Relaxed structures from a DFT study of O3 adsorbed on Rh(111) precovered with 1.3 acac per nm²

They can include metastable forms and reference structures, such as a clean host or a free molecule. Learned potentials proposed many of the starting structures, and made any amorphous part.

A slab (C10H14O7Rh100), relaxed in rev-vdW-DF2 with the first 50 atoms held:
131
Lattice="13.4753 0 0 -6.7377 11.67 0 0 0 25" pbc="T T F"
Rh 0 1.556 6
Rh 2.695 1.556 6
Rh 5.39 1.556 6
Rh 8.085 1.556 6
Rh 10.78 1.556 6
Rh -1.347 3.89 6
Rh 1.348 3.89 6
Rh 4.043 3.89 6
Rh 6.738 3.89 6
Rh 9.433 3.89 6
Rh -2.695 6.224 6
Rh 0 6.224 6
Rh 2.695 6.224 6
Rh 5.39 6.224 6
Rh 8.085 6.224 6
Rh -4.043 8.558 6
Rh -1.347 8.558 6
Rh 1.348 8.558 6
Rh 4.043 8.558 6
Rh 6.738 8.558 6
Rh -5.39 10.892 6
Rh -2.695 10.892 6
Rh 0 10.892 6
Rh 2.695 10.892 6
Rh 5.39 10.892 6
Rh 1.348 0.778 8.2
Rh 4.043 0.778 8.2
Rh 6.738 0.778 8.2
Rh 9.433 0.778 8.2
Rh 12.128 0.778 8.2
Rh 0 3.112 8.2
Rh 2.695 3.112 8.2
Rh 5.39 3.112 8.2
Rh 8.085 3.112 8.2
Rh 10.78 3.112 8.2
Rh -1.347 5.446 8.2
Rh 1.348 5.446 8.2
Rh 4.043 5.446 8.2
Rh 6.738 5.446 8.2
Rh 9.433 5.446 8.2
Rh -2.695 7.78 8.2
Rh 0 7.78 8.2
Rh 2.695 7.78 8.2
Rh 5.39 7.78 8.2
Rh 8.085 7.78 8.2
Rh -4.043 10.114 8.2
Rh -1.347 10.114 8.2
Rh 1.348 10.114 8.2
Rh 4.043 10.114 8.2
Rh 6.738 10.114 8.2
Rh 2.701 0.002 10.345
Rh 10.787 0.003 10.35
Rh 0.003 4.672 10.348
Rh 5.39 4.667 10.348
Rh -1.353 7 10.342
Rh 1.354 7.001 10.344
Rh 4.048 7.005 10.35
Rh -2.698 9.33 10.349
Rh 8.079 0.009 10.374
Rh 4.04 2.331 10.353
Rh 6.74 2.328 10.354
Rh 9.42 2.317 10.408
Rh -1.353 2.354 10.37
Rh 1.336 2.356 10.403
Rh 2.697 4.643 10.439
Rh 10.785 4.65 10.388
Rh 8.076 4.663 10.416
Rh 6.743 7.01 10.37
Rh 9.414 6.981 10.362
Rh 2.702 9.346 10.351
Rh 5.415 9.338 10.409
Rh 8.087 9.327 10.354
Rh 0.001 9.356 10.379
Rh -1.355 11.645 10.403
Rh -6.72 11.663 10.377
Rh 2.681 1.585 12.508
Rh 5.367 1.555 12.537
Rh 9.449 3.873 12.526
Rh 6.726 3.956 12.543
Rh -2.679 6.237 12.511
Rh 0.011 6.286 12.493
Rh 2.689 6.255 12.527
Rh 5.355 6.262 12.502
Rh -4.015 8.536 12.542
Rh -1.34 8.543 12.507
Rh 1.362 8.55 12.519
Rh 4.033 8.577 12.526
Rh -5.352 10.932 12.529
Rh 2.673 10.856 12.508
Rh -0.01 1.526 12.569
Rh 10.767 1.567 12.61
Rh 1.324 3.884 12.647
Rh 4.069 3.907 12.605
Rh 8.109 6.23 12.59
Rh -2.724 10.891 12.585
Rh -0.026 10.886 12.597
Rh 5.38 10.875 12.602
Rh 8.077 1.553 12.692
Rh -1.325 3.939 12.657
Rh 6.751 8.571 12.688
O 12.109 0.768 13.85
O 5.522 3.577 14.262
O -4.191 10.57 14.264
C 5.72 2.222 14.495
O 0.694 3.919 14.505
O -0.684 3.989 14.508
C -4.387 9.215 14.495
O 7.863 6.505 14.606
O 0.211 11.183 14.608
C 7.176 1.911 14.65
C 7.631 8.901 14.651
C 7.685 0.582 14.835
C 7.129 7.57 14.84
H 7.764 2.723 15.099
H 7.043 9.71 15.106
H 3.706 1.892 15.208
H 5.314 6.47 15.226
H -2.38 8.907 15.236
H 2.781 11.177 15.2
H 4.842 0.544 15.539
C 4.741 1.635 15.487
H -3.505 7.541 15.544
C -3.414 8.635 15.498
C 8.946 0.349 15.626
C 5.867 7.335 15.629
H 5.214 8.218 15.64
H 9.588 1.238 15.666
H 4.942 2.066 16.486
H -3.638 9.054 16.497
H 8.658 0.062 16.652
H 6.152 7.084 16.666

A slab (C10H14O7Rh100), relaxed in rev-vdW-DF2 with the first 50 atoms held:
131
Lattice="13.4753 0 0 -6.7377 11.67 0 0 0 25" pbc="T T F"
Rh 0 1.556 6
Rh 2.695 1.556 6
Rh 5.39 1.556 6
Rh 8.085 1.556 6
Rh 10.78 1.556 6
Rh -1.347 3.89 6
Rh 1.348 3.89 6
Rh 4.043 3.89 6
Rh 6.738 3.89 6
Rh 9.433 3.89 6
Rh -2.695 6.224 6
Rh 0 6.224 6
Rh 2.695 6.224 6
Rh 5.39 6.224 6
Rh 8.085 6.224 6
Rh -4.043 8.558 6
Rh -1.347 8.558 6
Rh 1.348 8.558 6
Rh 4.043 8.558 6
Rh 6.738 8.558 6
Rh -5.39 10.892 6
Rh -2.695 10.892 6
Rh 0 10.892 6
Rh 2.695 10.892 6
Rh 5.39 10.892 6
Rh 1.348 0.778 8.2
Rh 4.043 0.778 8.2
Rh 6.738 0.778 8.2
Rh 9.433 0.778 8.2
Rh 12.128 0.778 8.2
Rh 0 3.112 8.2
Rh 2.695 3.112 8.2
Rh 5.39 3.112 8.2
Rh 8.085 3.112 8.2
Rh 10.78 3.112 8.2
Rh -1.347 5.446 8.2
Rh 1.348 5.446 8.2
Rh 4.043 5.446 8.2
Rh 6.738 5.446 8.2
Rh 9.433 5.446 8.2
Rh -2.695 7.78 8.2
Rh 0 7.78 8.2
Rh 2.695 7.78 8.2
Rh 5.39 7.78 8.2
Rh 8.085 7.78 8.2
Rh -4.043 10.114 8.2
Rh -1.347 10.114 8.2
Rh 1.348 10.114 8.2
Rh 4.043 10.114 8.2
Rh 6.738 10.114 8.2
Rh 4.043 2.328 10.342
Rh 2.689 4.665 10.343
Rh 5.395 4.668 10.346
Rh 1.342 6.999 10.348
Rh 4.042 7.013 10.348
Rh 1.36 11.668 10.346
Rh 4.043 11.661 10.342
Rh 1.355 2.31 10.38
Rh 6.719 2.313 10.405
Rh 9.446 2.316 10.391
Rh 12.124 2.331 10.405
Rh -2.693 4.67 10.371
Rh -0.019 4.652 10.362
Rh 8.094 4.665 10.35
Rh -4.017 7.001 10.419
Rh -1.346 6.997 10.358
Rh 6.751 7.008 10.354
Rh -5.378 9.337 10.377
Rh -2.694 9.31 10.397
Rh 0 9.34 10.354
Rh 2.667 9.336 10.422
Rh 5.389 9.34 10.36
Rh 6.749 11.647 10.41
Rh -4.041 11.657 10.358
Rh -1.345 11.664 10.363
Rh 0.033 1.568 12.514
Rh 1.363 3.918 12.508
Rh 6.731 3.918 12.528
Rh 9.394 3.897 12.515
Rh 4.047 3.954 12.507
Rh 0.026 6.204 12.542
Rh 2.718 6.223 12.507
Rh 5.401 6.232 12.521
Rh 8.065 6.223 12.526
Rh 4.033 8.527 12.519
Rh 6.714 8.541 12.514
Rh -1.32 8.63 12.541
Rh -2.681 10.903 12.54
Rh 2.692 1.642 12.555
Rh 5.329 1.606 12.589
Rh 8.051 1.632 12.605
Rh 10.811 1.608 12.588
Rh -1.328 3.906 12.596
Rh 1.333 8.521 12.601
Rh -4.037 8.557 12.581
Rh 0.002 10.919 12.552
Rh 5.378 10.892 12.567
Rh -2.679 6.221 12.692
Rh -5.381 10.898 12.708
Rh 2.749 10.871 12.72
O 8.014 0.068 13.806
O 3.875 1.266 14.261
O -0.119 8.234 14.263
O 4.22 11.203 14.258
O 10.96 0.945 14.441
C -0.34 6.883 14.496
C -3.039 11.578 14.501
O -1.596 4.189 14.602
C -1.8 6.592 14.639
O -4.237 8.851 14.605
C -4.492 11.248 14.655
C -2.323 5.268 14.821
C -4.991 9.914 14.829
H 1.649 0.379 15.113
H -2.394 7.409 15.069
H 9.32 4.201 15.225
H 1.656 6.524 15.241
H 6.669 8.811 15.2
H -1.037 11.317 15.282
C 0.615 6.284 15.504
C -2.07 11.026 15.522
C 9.89 5.059 15.618
H 0.493 5.194 15.556
H 9.256 5.957 15.622
C 7.227 9.666 15.62
H -2.133 9.932 15.568
H 6.57 10.544 15.653
H 0.402 6.716 16.5
H -2.325 11.441 16.515
H 7.519 9.392 16.649
H 10.175 4.814 16.656

A slab (C10H14O7Rh100), relaxed in rev-vdW-DF2 with the first 50 atoms held:
131
Lattice="13.4753 0 0 -6.7377 11.67 0 0 0 25" pbc="T T F"
Rh 0 1.556 6
Rh 2.695 1.556 6
Rh 5.39 1.556 6
Rh 8.085 1.556 6
Rh 10.78 1.556 6
Rh -1.347 3.89 6
Rh 1.348 3.89 6
Rh 4.043 3.89 6
Rh 6.738 3.89 6
Rh 9.433 3.89 6
Rh -2.695 6.224 6
Rh 0 6.224 6
Rh 2.695 6.224 6
Rh 5.39 6.224 6
Rh 8.085 6.224 6
Rh -4.043 8.558 6
Rh -1.347 8.558 6
Rh 1.348 8.558 6
Rh 4.043 8.558 6
Rh 6.738 8.558 6
Rh -5.39 10.892 6
Rh -2.695 10.892 6
Rh 0 10.892 6
Rh 2.695 10.892 6
Rh 5.39 10.892 6
Rh 1.348 0.778 8.2
Rh 4.043 0.778 8.2
Rh 6.738 0.778 8.2
Rh 9.433 0.778 8.2
Rh 12.128 0.778 8.2
Rh 0 3.112 8.2
Rh 2.695 3.112 8.2
Rh 5.39 3.112 8.2
Rh 8.085 3.112 8.2
Rh 10.78 3.112 8.2
Rh -1.347 5.446 8.2
Rh 1.348 5.446 8.2
Rh 4.043 5.446 8.2
Rh 6.738 5.446 8.2
Rh 9.433 5.446 8.2
Rh -2.695 7.78 8.2
Rh 0 7.78 8.2
Rh 2.695 7.78 8.2
Rh 5.39 7.78 8.2
Rh 8.085 7.78 8.2
Rh -4.043 10.114 8.2
Rh -1.347 10.114 8.2
Rh 1.348 10.114 8.2
Rh 4.043 10.114 8.2
Rh 6.738 10.114 8.2
Rh 9.436 2.333 10.335
Rh -0.009 4.66 10.344
Rh 10.78 4.664 10.34
Rh 4.05 6.994 10.337
Rh 2.698 9.339 10.338
Rh 5.393 0.001 10.358
Rh 8.088 0.004 10.361
Rh 4.016 2.32 10.402
Rh 6.742 2.333 10.394
Rh 12.128 2.305 10.411
Rh 1.342 2.351 10.387
Rh 2.681 4.667 10.401
Rh 5.399 4.653 10.373
Rh 8.078 4.668 10.361
Rh -1.335 6.983 10.385
Rh 1.329 6.99 10.37
Rh 6.753 7.007 10.403
Rh 9.424 6.992 10.373
Rh -2.693 9.325 10.355
Rh 0.014 9.326 10.37
Rh 5.391 9.334 10.396
Rh 8.067 9.321 10.364
Rh -4.045 11.667 10.351
Rh 4.065 11.658 10.402
Rh 6.74 11.663 10.359
Rh 5.374 1.548 12.537
Rh 8.076 1.52 12.546
Rh -1.388 3.893 12.485
Rh 4.051 3.896 12.529
Rh 9.442 3.928 12.54
Rh -2.692 6.239 12.516
Rh 5.407 6.196 12.504
Rh -4.015 8.571 12.514
Rh -1.333 8.567 12.521
Rh -5.358 10.868 12.533
Rh -2.672 10.884 12.521
Rh -0.002 10.872 12.525
Rh 2.68 10.904 12.507
Rh -0.01 1.623 12.553
Rh 2.681 1.553 12.614
Rh 10.743 1.589 12.597
Rh 1.357 3.968 12.618
Rh 2.748 6.244 12.568
Rh 8.093 6.229 12.6
Rh 1.328 8.575 12.615
Rh 4.027 8.563 12.551
Rh 6.731 8.571 12.593
Rh 6.753 3.887 12.713
Rh -0.031 6.202 12.656
Rh 5.394 10.9 12.685
O 2.692 7.788 13.843
O 1.218 1.212 14.248
O 9.288 1.849 14.269
C 9.106 3.211 14.489
O 0.994 4.445 14.488
O 0.271 5.621 14.505
C -5.728 11.53 14.483
O 7.905 5.933 14.609
O 6.46 8.826 14.627
C 6.288 11.23 14.636
C 7.652 3.536 14.66
C 7.159 4.874 14.845
C 5.785 9.91 14.905
H 12.455 0.379 15.096
H 7.066 2.733 15.127
H 11.127 3.537 15.199
H 5.365 5.997 15.248
H -3.729 11.186 15.226
C 10.092 3.791 15.48
H 9.992 4.883 15.537
H 4.006 8.856 15.536
H -4.88 9.847 15.54
C -4.768 10.938 15.49
C 5.91 5.126 15.649
H 5.246 4.252 15.675
C 4.585 9.75 15.8
H 3.936 10.636 15.77
H 9.891 3.361 16.479
H -4.984 11.367 16.486
H 6.213 5.381 16.68
H 4.954 9.626 16.834

A slab (C10H14O7Rh100), relaxed in rev-vdW-DF2 with the first 50 atoms held:
131
Lattice="13.4753 0 0 -6.7377 11.67 0 0 0 25" pbc="T T F"
Rh 0 1.556 6
Rh 2.695 1.556 6
Rh 5.39 1.556 6
Rh 8.085 1.556 6
Rh 10.78 1.556 6
Rh -1.347 3.89 6
Rh 1.348 3.89 6
Rh 4.043 3.89 6
Rh 6.738 3.89 6
Rh 9.433 3.89 6
Rh -2.695 6.224 6
Rh 0 6.224 6
Rh 2.695 6.224 6
Rh 5.39 6.224 6
Rh 8.085 6.224 6
Rh -4.043 8.558 6
Rh -1.347 8.558 6
Rh 1.348 8.558 6
Rh 4.043 8.558 6
Rh 6.738 8.558 6
Rh -5.39 10.892 6
Rh -2.695 10.892 6
Rh 0 10.892 6
Rh 2.695 10.892 6
Rh 5.39 10.892 6
Rh 1.348 0.778 8.2
Rh 4.043 0.778 8.2
Rh 6.738 0.778 8.2
Rh 9.433 0.778 8.2
Rh 12.128 0.778 8.2
Rh 0 3.112 8.2
Rh 2.695 3.112 8.2
Rh 5.39 3.112 8.2
Rh 8.085 3.112 8.2
Rh 10.78 3.112 8.2
Rh -1.347 5.446 8.2
Rh 1.348 5.446 8.2
Rh 4.043 5.446 8.2
Rh 6.738 5.446 8.2
Rh 9.433 5.446 8.2
Rh -2.695 7.78 8.2
Rh 0 7.78 8.2
Rh 2.695 7.78 8.2
Rh 5.39 7.78 8.2
Rh 8.085 7.78 8.2
Rh -4.043 10.114 8.2
Rh -1.347 10.114 8.2
Rh 1.348 10.114 8.2
Rh 4.043 10.114 8.2
Rh 6.738 10.114 8.2
Rh 2.688 4.666 10.349
Rh -4.037 6.998 10.344
Rh -2.693 9.338 10.349
Rh 8.082 9.329 10.346
Rh 6.732 11.668 10.341
Rh 5.39 0.003 10.352
Rh 1.349 2.345 10.369
Rh 4.041 2.341 10.361
Rh 6.758 2.319 10.382
Rh 9.437 2.324 10.357
Rh 12.123 2.329 10.366
Rh 8.108 4.649 10.385
Rh -2.679 4.656 10.374
Rh -0.014 4.651 10.372
Rh 5.396 4.679 10.393
Rh -1.331 6.995 10.37
Rh 1.341 6.99 10.38
Rh 4.042 7.002 10.38
Rh 6.724 6.988 10.358
Rh 0.015 9.339 10.354
Rh 2.715 9.331 10.415
Rh 5.39 9.326 10.355
Rh 4.039 11.645 10.398
Rh -4.071 11.658 10.39
Rh 1.361 11.667 10.374
Rh 2.705 1.529 12.523
Rh 0.029 1.569 12.498
Rh 5.379 1.557 12.523
Rh 6.749 3.879 12.521
Rh 9.423 3.953 12.548
Rh 8.102 6.245 12.507
Rh -2.713 6.286 12.508
Rh 6.776 8.549 12.534
Rh -4.021 8.57 12.508
Rh -1.354 8.597 12.524
Rh 1.345 8.563 12.528
Rh -2.704 10.894 12.523
Rh -0.033 10.886 12.513
Rh 5.415 10.957 12.53
Rh 10.779 1.56 12.551
Rh 4.094 3.846 12.585
Rh 5.443 6.24 12.606
Rh -0.032 6.304 12.596
Rh 2.692 6.269 12.555
Rh -5.404 10.897 12.607
Rh 2.704 10.894 12.584
Rh 8.075 1.545 12.698
Rh -1.351 3.915 12.682
Rh 1.306 3.878 12.683
Rh 4.07 8.556 12.685
O 2.801 4.703 13.768
O 10.488 3.556 14.293
O -0.05 4.26 14.285
O 6.623 10.581 14.256
C 10.347 2.205 14.522
O -0.044 5.652 14.472
C 6.424 9.226 14.485
O 5.185 6.517 14.632
C 4.967 8.914 14.63
O 2.482 11.123 14.625
C 8.903 1.836 14.669
C 8.449 0.491 14.86
C 4.48 7.587 14.894
H 8.29 2.623 15.129
H 4.37 9.729 15.063
H -1.107 1.95 15.248
H -5.049 8.9 15.227
H -0.08 11.014 15.222
C 11.343 1.66 15.521
H 2.71 6.503 15.503
H 7.287 7.551 15.546
C 7.389 8.642 15.493
C 7.19 0.215 15.639
H 11.28 0.567 15.581
H 6.515 1.08 15.661
H 2.61 8.29 15.724
C 3.267 7.41 15.77
H 11.122 2.091 16.515
H 7.171 9.072 16.489
H 0.742 11.628 16.674
H 3.62 7.295 16.81

A slab (C10H14O7Rh100), relaxed in rev-vdW-DF2 with the first 50 atoms held:
131
Lattice="13.4753 0 0 -6.7377 11.67 0 0 0 27.5" pbc="T T F"
Rh 0 1.556 6
Rh 2.695 1.556 6
Rh 5.39 1.556 6
Rh 8.085 1.556 6
Rh 10.78 1.556 6
Rh -1.347 3.89 6
Rh 1.348 3.89 6
Rh 4.043 3.89 6
Rh 6.738 3.89 6
Rh 9.433 3.89 6
Rh -2.695 6.224 6
Rh 0 6.224 6
Rh 2.695 6.224 6
Rh 5.39 6.224 6
Rh 8.085 6.224 6
Rh -4.043 8.558 6
Rh -1.347 8.558 6
Rh 1.348 8.558 6
Rh 4.043 8.558 6
Rh 6.738 8.558 6
Rh -5.39 10.892 6
Rh -2.695 10.892 6
Rh 0 10.892 6
Rh 2.695 10.892 6
Rh 5.39 10.892 6
Rh 1.348 0.778 8.2
Rh 4.043 0.778 8.2
Rh 6.738 0.778 8.2
Rh 9.433 0.778 8.2
Rh 12.128 0.778 8.2
Rh 0 3.112 8.2
Rh 2.695 3.112 8.2
Rh 5.39 3.112 8.2
Rh 8.085 3.112 8.2
Rh 10.78 3.112 8.2
Rh -1.347 5.446 8.2
Rh 1.348 5.446 8.2
Rh 4.043 5.446 8.2
Rh 6.738 5.446 8.2
Rh 9.433 5.446 8.2
Rh -2.695 7.78 8.2
Rh 0 7.78 8.2
Rh 2.695 7.78 8.2
Rh 5.39 7.78 8.2
Rh 8.085 7.78 8.2
Rh -4.043 10.114 8.2
Rh -1.347 10.114 8.2
Rh 1.348 10.114 8.2
Rh 4.043 10.114 8.2
Rh 6.738 10.114 8.2
Rh -1.353 6.995 10.348
Rh 8.085 0.003 10.356
Rh 10.789 0.01 10.391
Rh 1.343 2.333 10.352
Rh 4.044 2.338 10.351
Rh 6.742 2.339 10.353
Rh 9.437 2.34 10.372
Rh 12.111 2.319 10.367
Rh -0.004 4.662 10.354
Rh 2.693 4.674 10.355
Rh 5.401 4.676 10.358
Rh 8.108 4.668 10.421
Rh 10.782 4.66 10.359
Rh 1.318 6.989 10.399
Rh 4.042 7.004 10.357
Rh 6.752 7.003 10.38
Rh 9.43 6.975 10.396
Rh -2.7 9.329 10.356
Rh -0.002 9.338 10.353
Rh 2.702 9.338 10.356
Rh 5.412 9.321 10.389
Rh 8.087 9.326 10.358
Rh -6.722 11.653 10.389
Rh -4.042 11.666 10.351
Rh -1.376 11.657 10.398
Rh 8.058 1.545 12.517
Rh 0.012 1.575 12.516
Rh 2.708 1.611 12.514
Rh 5.391 1.576 12.526
Rh -1.315 3.873 12.544
Rh 1.373 3.897 12.516
Rh 4.051 3.905 12.528
Rh 6.718 3.88 12.528
Rh 2.688 6.23 12.529
Rh 5.358 6.22 12.522
Rh -2.667 6.293 12.535
Rh -4.029 8.565 12.532
Rh -1.314 8.604 12.508
Rh 1.362 8.578 12.53
Rh 4.035 8.562 12.53
Rh -0.001 10.9 12.53
Rh 2.684 10.879 12.527
Rh 5.397 10.885 12.523
Rh 10.788 1.546 12.604
Rh -0.008 6.236 12.61
Rh 8.094 6.226 12.582
Rh -2.711 10.916 12.606
Rh -5.388 10.969 12.559
Rh 9.448 3.879 12.687
Rh 6.742 8.567 12.715
O -1.472 5.908 14.256
O -4.191 10.567 14.257
C -1.687 4.558 14.498
C -4.374 9.213 14.501
O 10.517 1.856 14.607
C 10.329 4.262 14.635
O 7.902 6.486 14.61
C 7.65 8.879 14.663
C 9.802 2.941 14.832
C 7.172 7.543 14.886
H 9.735 5.079 15.067
H 7.061 9.679 15.133
H 0.309 4.209 15.248
H -2.355 8.896 15.208
H 7.961 1.901 15.257
H 5.392 6.426 15.357
C -0.732 3.965 15.508
C -3.389 8.649 15.499
C 8.545 2.754 15.638
H -0.85 2.875 15.564
H 7.925 3.661 15.647
H -3.491 7.561 15.583
C 5.952 7.301 15.727
H 5.291 8.176 15.761
H -0.952 4.398 16.501
H -3.587 9.101 16.488
H 8.836 2.52 16.677
H 6.297 7.071 16.752
O 8.476 5.817 18.227
O 7.926 6.057 19.38
O 7.018 6.976 19.417

A slab (C10H14O7Rh100), relaxed in rev-vdW-DF2 with the first 50 atoms held:
131
Lattice="13.4753 0 0 -6.7377 11.67 0 0 0 27.5" pbc="T T F"
Rh 0 1.556 6
Rh 2.695 1.556 6
Rh 5.39 1.556 6
Rh 8.085 1.556 6
Rh 10.78 1.556 6
Rh -1.347 3.89 6
Rh 1.348 3.89 6
Rh 4.043 3.89 6
Rh 6.738 3.89 6
Rh 9.433 3.89 6
Rh -2.695 6.224 6
Rh 0 6.224 6
Rh 2.695 6.224 6
Rh 5.39 6.224 6
Rh 8.085 6.224 6
Rh -4.043 8.558 6
Rh -1.347 8.558 6
Rh 1.348 8.558 6
Rh 4.043 8.558 6
Rh 6.738 8.558 6
Rh -5.39 10.892 6
Rh -2.695 10.892 6
Rh 0 10.892 6
Rh 2.695 10.892 6
Rh 5.39 10.892 6
Rh 1.348 0.778 8.2
Rh 4.043 0.778 8.2
Rh 6.738 0.778 8.2
Rh 9.433 0.778 8.2
Rh 12.128 0.778 8.2
Rh 0 3.112 8.2
Rh 2.695 3.112 8.2
Rh 5.39 3.112 8.2
Rh 8.085 3.112 8.2
Rh 10.78 3.112 8.2
Rh -1.347 5.446 8.2
Rh 1.348 5.446 8.2
Rh 4.043 5.446 8.2
Rh 6.738 5.446 8.2
Rh 9.433 5.446 8.2
Rh -2.695 7.78 8.2
Rh 0 7.78 8.2
Rh 2.695 7.78 8.2
Rh 5.39 7.78 8.2
Rh 8.085 7.78 8.2
Rh -4.043 10.114 8.2
Rh -1.347 10.114 8.2
Rh 1.348 10.114 8.2
Rh 4.043 10.114 8.2
Rh 6.738 10.114 8.2
Rh 4.036 2.326 10.348
Rh 0.023 0 10.423
Rh 8.084 0.006 10.355
Rh 10.792 0.009 10.358
Rh -1.333 2.335 10.38
Rh 1.343 2.305 10.398
Rh 6.707 2.32 10.399
Rh 9.433 2.336 10.357
Rh -2.672 4.652 10.389
Rh 0.003 4.658 10.358
Rh 2.691 4.66 10.355
Rh 5.388 4.669 10.354
Rh 8.092 4.67 10.356
Rh -4.034 7.012 10.39
Rh -1.331 6.985 10.39
Rh 1.348 6.997 10.351
Rh 4.014 6.989 10.398
Rh 6.737 7.005 10.356
Rh -5.386 9.341 10.372
Rh -2.712 9.321 10.367
Rh -0.005 9.334 10.353
Rh 2.697 9.339 10.351
Rh 5.395 9.341 10.353
Rh -4.041 11.661 10.359
Rh -1.352 11.664 10.354
Rh 2.722 1.623 12.538
Rh 8.078 1.562 12.529
Rh 10.748 1.552 12.523
Rh 1.362 3.897 12.532
Rh 4.076 3.935 12.51
Rh 6.752 3.91 12.532
Rh 9.425 3.894 12.529
Rh -2.688 6.217 12.524
Rh 5.389 6.231 12.53
Rh 8.074 6.21 12.528
Rh 6.71 8.545 12.518
Rh -1.336 8.577 12.518
Rh 1.36 8.614 12.515
Rh 4.042 8.578 12.526
Rh -2.662 10.874 12.546
Rh 0.026 10.899 12.517
Rh 2.704 10.906 12.527
Rh 5.371 10.881 12.528
Rh 0.007 1.558 12.589
Rh 5.38 1.568 12.61
Rh 2.681 6.248 12.608
Rh 0.004 6.303 12.561
Rh -4.034 8.543 12.603
Rh -1.341 3.901 12.722
Rh -5.372 10.878 12.688
O 3.913 1.234 14.261
O 1.216 5.907 14.253
C 1.023 4.555 14.5
C -3.036 11.554 14.501
O -0.204 1.84 14.612
O -4.294 8.851 14.607
C -4.494 11.253 14.637
C -0.43 4.239 14.669
C -5.015 9.929 14.832
C -0.936 2.91 14.858
H 1.644 0.399 15.064
H -1.005 5.042 15.149
H 3.045 4.229 15.19
H 6.621 8.874 15.232
H -1.035 11.2 15.24
H 10.723 1.822 15.272
H 1.915 2.886 15.543
C 2.014 3.977 15.483
C -2.075 10.958 15.505
C 7.197 9.728 15.627
H -2.195 9.869 15.565
H 6.569 10.629 15.633
C 11.291 2.681 15.666
H 10.648 3.57 15.695
H 1.82 4.41 16.481
H -2.286 11.394 16.5
H 11.597 2.44 16.7
H 7.48 9.479 16.665
O -1.049 4.838 18.018
O -2.132 6.541 18.922
O -1.516 5.422 19.085

A slab (C10H14O7Rh100), relaxed in rev-vdW-DF2 with the first 50 atoms held:
131
Lattice="13.4753 0 0 -6.7377 11.67 0 0 0 25" pbc="T T F"
Rh 0 1.556 6
Rh 2.695 1.556 6
Rh 5.39 1.556 6
Rh 8.085 1.556 6
Rh 10.78 1.556 6
Rh -1.347 3.89 6
Rh 1.348 3.89 6
Rh 4.043 3.89 6
Rh 6.738 3.89 6
Rh 9.433 3.89 6
Rh -2.695 6.224 6
Rh 0 6.224 6
Rh 2.695 6.224 6
Rh 5.39 6.224 6
Rh 8.085 6.224 6
Rh -4.043 8.558 6
Rh -1.347 8.558 6
Rh 1.348 8.558 6
Rh 4.043 8.558 6
Rh 6.738 8.558 6
Rh -5.39 10.892 6
Rh -2.695 10.892 6
Rh 0 10.892 6
Rh 2.695 10.892 6
Rh 5.39 10.892 6
Rh 1.348 0.778 8.2
Rh 4.043 0.778 8.2
Rh 6.738 0.778 8.2
Rh 9.433 0.778 8.2
Rh 12.128 0.778 8.2
Rh 0 3.112 8.2
Rh 2.695 3.112 8.2
Rh 5.39 3.112 8.2
Rh 8.085 3.112 8.2
Rh 10.78 3.112 8.2
Rh -1.347 5.446 8.2
Rh 1.348 5.446 8.2
Rh 4.043 5.446 8.2
Rh 6.738 5.446 8.2
Rh 9.433 5.446 8.2
Rh -2.695 7.78 8.2
Rh 0 7.78 8.2
Rh 2.695 7.78 8.2
Rh 5.39 7.78 8.2
Rh 8.085 7.78 8.2
Rh -4.043 10.114 8.2
Rh -1.347 10.114 8.2
Rh 1.348 10.114 8.2
Rh 4.043 10.114 8.2
Rh 6.738 10.114 8.2
Rh -1.353 6.996 10.348
Rh 8.085 0.003 10.356
Rh 10.789 0.01 10.39
Rh 1.343 2.333 10.352
Rh 4.044 2.338 10.351
Rh 6.742 2.339 10.352
Rh 9.437 2.34 10.371
Rh 12.111 2.319 10.367
Rh -0.005 4.662 10.354
Rh 2.693 4.674 10.355
Rh 5.401 4.676 10.357
Rh 8.107 4.668 10.418
Rh 10.782 4.66 10.358
Rh 1.318 6.989 10.398
Rh 4.042 7.004 10.356
Rh 6.751 7.003 10.378
Rh 9.429 6.975 10.395
Rh -2.7 9.329 10.355
Rh -0.002 9.338 10.354
Rh 2.702 9.338 10.355
Rh 5.413 9.321 10.389
Rh 8.088 9.326 10.357
Rh -6.722 11.653 10.389
Rh -4.043 11.666 10.35
Rh -1.376 11.657 10.398
Rh 8.058 1.544 12.516
Rh 0.012 1.575 12.515
Rh 2.707 1.612 12.514
Rh 5.39 1.576 12.525
Rh -1.313 3.872 12.543
Rh 1.373 3.897 12.516
Rh 4.05 3.904 12.527
Rh 6.718 3.879 12.527
Rh 2.687 6.23 12.528
Rh 5.357 6.219 12.521
Rh -2.668 6.294 12.534
Rh -4.029 8.565 12.532
Rh -1.314 8.604 12.508
Rh 1.361 8.578 12.53
Rh 4.034 8.562 12.528
Rh -0.001 10.899 12.53
Rh 2.684 10.879 12.527
Rh 5.396 10.886 12.523
Rh 10.788 1.545 12.604
Rh -0.008 6.237 12.61
Rh 8.093 6.225 12.579
Rh -2.71 10.917 12.605
Rh -5.387 10.97 12.558
Rh 9.447 3.877 12.676
Rh 6.744 8.568 12.713
O -1.467 5.908 14.25
O -4.189 10.571 14.253
C -1.685 4.562 14.499
C -4.371 9.218 14.504
O 10.517 1.857 14.608
C 10.333 4.264 14.617
O 7.887 6.493 14.599
C 7.652 8.89 14.664
C 9.806 2.944 14.827
C 7.152 7.557 14.85
H 9.741 5.086 15.042
H 7.063 9.692 15.129
H 5.333 6.465 15.224
H -2.347 8.896 15.183
H 7.975 1.897 15.277
H 0.305 4.221 15.265
C -0.737 3.969 15.514
C -3.378 8.651 15.487
C 8.548 2.767 15.635
H -0.85 2.879 15.563
H 7.919 3.667 15.612
C 5.898 7.317 15.643
H -3.482 7.565 15.589
H 5.252 8.203 15.681
H -0.975 4.397 16.506
H -3.563 9.103 16.479
H 8.842 2.57 16.681
H 6.202 7.04 16.669
O 10.018 5.472 17.343
O 8.254 6.716 17.85
O 8.896 5.596 17.998
